Relaxed structures: Pm-3n W(110) on R-3m Bi(01-12)

2 cells of W(110) on 3 of Bi(01-12), with [001] along [01-1-1]; the film is strained by −4.7% and −4.9% in the plane and +4.6% along its normal. The learned potential PET-MAD placed the film on the substrate, for up to three pairs of terminations. DFT then relaxed up to 6 Å on each side of the interface, with the rest of the substrate held and the rest of the film rigid, and the same atoms of each slab alone.

The interface (Bi24W64), relaxed in r2SCAN+rVV10:
88
Lattice="0 4.7916 0 -13.5711 0 0 0 0 40.32" pbc="T T F"
Bi -9.057 3.027 7.407
Bi -4.533 3.027 7.407
Bi -0.009 3.027 7.407
Bi -11.318 0.256 7.469
Bi -6.794 0.256 7.469
Bi -2.271 0.256 7.469
Bi -11.317 0.551 10.52
Bi -6.793 0.551 10.52
Bi -2.27 0.551 10.52
Bi -9.055 2.61 10.483
Bi -4.531 2.61 10.483
Bi -0.007 2.61 10.483
Bi -4.572 2.892 13.641
Bi -6.813 0.14 13.701
Bi -2.352 0.133 13.718
Bi -11.361 0.258 13.732
Bi -9.129 3.016 13.701
Bi -0.028 3.006 13.671
Bi -11.935 2.615 16.874
Bi -0.684 0.316 16.969
Bi -7.505 2.18 16.956
Bi -5.143 4.642 16.973
Bi -9.738 0.034 17.868
Bi -2.927 2.466 17.989
W -12.368 1.091 19.245
W -0.185 3.479 19.238
W -7.035 3.84 19.219
W -5.637 1.447 19.27
W -1.306 1.113 19.995
W -8.148 1.394 19.974
W -11.274 3.532 19.988
W -4.538 3.801 20.005
W -10.592 1.211 21.088
W -3.792 1.315 21.06
W -2.038 3.596 21.051
W -8.814 3.706 21.082
W -6.319 0.145 21.94
W -13.092 2.375 21.944
W -6.324 2.541 21.942
W -13.098 4.77 21.942
W -2.046 1.233 22.871
W -8.834 1.282 22.879
W -10.575 3.633 22.879
W -3.791 3.678 22.867
W -11.398 1.241 23.84
W -4.612 1.278 23.827
W -1.23 3.633 23.829
W -8.014 3.672 23.841
W -7.15 1.258 24.774
W -0.364 1.258 24.774
W -12.259 3.655 24.774
W -5.473 3.655 24.774
W -9.704 0.062 25.711
W -2.919 0.062 25.711
W -9.709 2.457 25.712
W -2.924 2.457 25.712
W -7.149 3.654 26.649
W -0.363 3.654 26.649
W -12.26 1.261 26.651
W -5.475 1.261 26.651
W -8.011 1.259 27.573
W -1.225 1.259 27.573
W -11.402 3.654 27.575
W -4.617 3.654 27.575
W -10.551 1.256 28.514
W -3.765 1.256 28.514
W -8.859 3.654 28.513
W -2.074 3.654 28.513
W -13.098 0.058 29.428
W -6.313 0.058 29.428
W -13.101 2.454 29.425
W -6.316 2.454 29.425
W -8.821 1.257 30.339
W -2.035 1.257 30.339
W -10.588 3.651 30.338
W -3.803 3.651 30.338
W -11.418 1.255 31.34
W -4.632 1.255 31.34
W -7.994 3.649 31.343
W -1.209 3.649 31.343
W -7.099 1.255 32.248
W -0.314 1.255 32.248
W -12.31 3.654 32.246
W -5.525 3.654 32.246
W -9.697 0.057 32.94
W -2.912 0.057 32.94
W -9.714 2.452 32.94
W -2.928 2.452 32.94

The strained slab of Pm-3n W(110) alone (W64), relaxed in r2SCAN+rVV10:
64
Lattice="0 4.7916 0 -13.5711 0 0 0 0 26.88" pbc="T T F"
W -12.499 1.248 6.577
W -5.714 1.248 6.577
W -6.988 3.644 6.577
W -0.202 3.644 6.577
W -8.151 1.248 7.293
W -1.366 1.248 7.293
W -11.335 3.644 7.292
W -4.55 3.644 7.292
W -10.631 1.248 8.343
W -3.845 1.248 8.343
W -8.855 3.644 8.342
W -2.07 3.644 8.342
W -13.136 0.05 9.229
W -6.35 0.05 9.229
W -13.136 2.446 9.229
W -6.351 2.446 9.229
W -8.89 1.248 10.165
W -2.105 1.248 10.165
W -10.596 3.644 10.164
W -3.811 3.644 10.164
W -11.445 1.248 11.115
W -4.659 1.248 11.115
W -8.043 3.643 11.116
W -1.257 3.643 11.116
W -7.188 1.248 12.056
W -0.403 1.248 12.056
W -12.297 3.645 12.056
W -5.512 3.645 12.056
W -9.743 0.051 12.994
W -2.957 0.051 12.994
W -9.747 2.446 12.994
W -2.962 2.446 12.994
W -12.299 1.25 13.933
W -5.513 1.25 13.933
W -7.187 3.644 13.931
W -0.402 3.644 13.931
W -8.049 1.249 14.855
W -1.264 1.249 14.855
W -11.441 3.644 14.857
W -4.655 3.644 14.857
W -10.589 1.246 15.796
W -3.804 1.246 15.796
W -8.898 3.643 15.795
W -2.112 3.643 15.795
W -13.137 0.048 16.71
W -6.351 0.048 16.71
W -13.139 2.444 16.708
W -6.354 2.444 16.708
W -8.859 1.246 17.622
W -2.074 1.246 17.622
W -10.627 3.641 17.62
W -3.841 3.641 17.62
W -11.456 1.245 18.622
W -4.671 1.245 18.622
W -8.033 3.639 18.625
W -1.247 3.639 18.625
W -7.137 1.245 19.53
W -0.352 1.245 19.53
W -12.349 3.643 19.528
W -5.563 3.643 19.528
W -9.736 0.046 20.223
W -2.95 0.046 20.223
W -9.752 2.442 20.223
W -2.966 2.442 20.223

The interface (Bi24W64), relaxed in r2SCAN+rVV10:
88
Lattice="0 4.7916 0 -13.5711 0 0 0 0 40.32" pbc="T T F"
Bi -9.057 3.027 6.992
Bi -4.533 3.027 6.992
Bi -0.009 3.027 6.992
Bi -11.318 0.256 7.054
Bi -6.794 0.256 7.054
Bi -2.271 0.256 7.054
Bi -11.317 0.551 10.105
Bi -6.793 0.551 10.105
Bi -2.27 0.551 10.105
Bi -9.055 2.61 10.068
Bi -4.531 2.61 10.068
Bi -0.007 2.61 10.068
Bi -9.091 2.999 13.239
Bi -6.768 0.165 13.348
Bi -2.319 0.249 13.313
Bi -11.305 0.257 13.334
Bi -4.519 2.955 13.327
Bi -13.566 3.06 13.25
Bi -0.558 1.398 15.94
Bi -9.736 1.733 16.428
Bi -7.589 4.236 16.575
Bi -2.607 3.625 17
Bi -5.163 1.506 17.536
Bi -11.378 4.239 18.236
W -7.779 1.879 18.585
W -0.802 1.837 18.697
W -10.219 1.852 19.492
W -8.29 4.263 19.525
W -1.408 4.27 19.545
W -3.302 1.863 19.565
W -5.845 0.675 20.474
W -5.846 3.057 20.468
W -12.649 0.667 20.604
W -12.653 3.039 20.605
W -3.312 4.245 21.221
W -8.442 1.858 21.328
W -10.087 4.242 21.321
W -1.634 1.854 21.434
W -4.153 1.856 22.337
W -7.545 4.249 22.305
W -10.919 1.846 22.364
W -0.783 4.251 22.379
W -6.698 1.852 23.23
W -4.984 4.254 23.237
W -13.484 1.851 23.292
W -11.765 4.248 23.28
W -9.225 0.656 24.193
W -2.467 0.658 24.211
W -9.227 3.057 24.189
W -2.468 3.055 24.207
W -11.79 1.856 25.152
W -5.005 1.856 25.152
W -13.465 4.249 25.15
W -6.679 4.249 25.15
W -7.541 1.854 26.073
W -0.755 1.854 26.073
W -10.932 4.249 26.076
W -4.147 4.249 26.076
W -10.073 1.853 27
W -3.287 1.853 27
W -8.396 4.25 27
W -1.611 4.25 27
W -12.632 0.655 27.95
W -5.847 0.655 27.95
W -12.634 3.048 27.948
W -5.848 3.048 27.948
W -8.371 1.853 28.868
W -1.585 1.853 28.868
W -10.084 4.247 28.857
W -3.299 4.247 28.857
W -10.941 1.852 29.773
W -4.155 1.852 29.773
W -7.547 4.248 29.767
W -0.762 4.248 29.767
W -11.825 4.248 30.728
W -5.039 4.248 30.728
W -13.477 1.85 30.871
W -6.692 1.85 30.871
W -9.249 0.647 31.532
W -2.463 0.647 31.532
W -9.256 3.056 31.531
W -2.471 3.056 31.531
W -11.582 1.844 32.608
W -4.797 1.844 32.608
W -13.479 4.237 32.568
W -6.694 4.237 32.568
W -11.086 4.241 33.441
W -4.301 4.241 33.441

The strained slab of Pm-3n W(110) alone (W64), relaxed in r2SCAN+rVV10:
64
Lattice="0 4.7916 0 -13.5711 0 0 0 0 28" pbc="T T F"
W -7.719 1.888 6.613
W -0.933 1.888 6.613
W -8.22 4.284 7.386
W -1.434 4.284 7.387
W -10.197 1.887 7.511
W -3.411 1.887 7.511
W -12.68 0.701 8.465
W -5.894 0.701 8.465
W -12.681 3.077 8.467
W -5.896 3.077 8.467
W -10.171 4.284 9.035
W -3.385 4.284 9.035
W -8.475 1.888 9.284
W -1.689 1.888 9.284
W -7.6 4.284 10.239
W -0.815 4.284 10.239
W -10.957 1.888 10.279
W -4.172 1.888 10.279
W -11.784 4.285 11.143
W -4.999 4.285 11.143
W -13.507 1.888 11.168
W -6.721 1.888 11.168
W -9.261 0.687 12.109
W -2.476 0.687 12.109
W -9.262 3.09 12.11
W -2.476 3.09 12.11
W -11.813 1.89 13.054
W -5.028 1.89 13.054
W -13.487 4.283 13.052
W -6.702 4.283 13.052
W -7.564 1.888 13.975
W -0.778 1.888 13.975
W -10.955 4.283 13.978
W -4.17 4.283 13.978
W -10.096 1.887 14.902
W -3.31 1.887 14.902
W -8.419 4.284 14.902
W -1.634 4.284 14.902
W -12.655 0.69 15.851
W -5.87 0.69 15.851
W -12.657 3.082 15.85
W -5.871 3.082 15.85
W -8.394 1.887 16.77
W -1.608 1.887 16.77
W -10.107 4.282 16.759
W -3.322 4.282 16.759
W -10.963 1.886 17.674
W -4.178 1.886 17.674
W -7.57 4.282 17.669
W -0.785 4.282 17.669
W -11.848 4.282 18.63
W -5.062 4.282 18.63
W -13.5 1.884 18.773
W -6.715 1.884 18.773
W -9.271 0.681 19.434
W -2.486 0.681 19.434
W -9.279 3.091 19.433
W -2.493 3.091 19.433
W -11.605 1.878 20.51
W -4.82 1.878 20.51
W -13.502 4.271 20.469
W -6.716 4.271 20.469
W -11.109 4.275 21.343
W -4.323 4.275 21.343
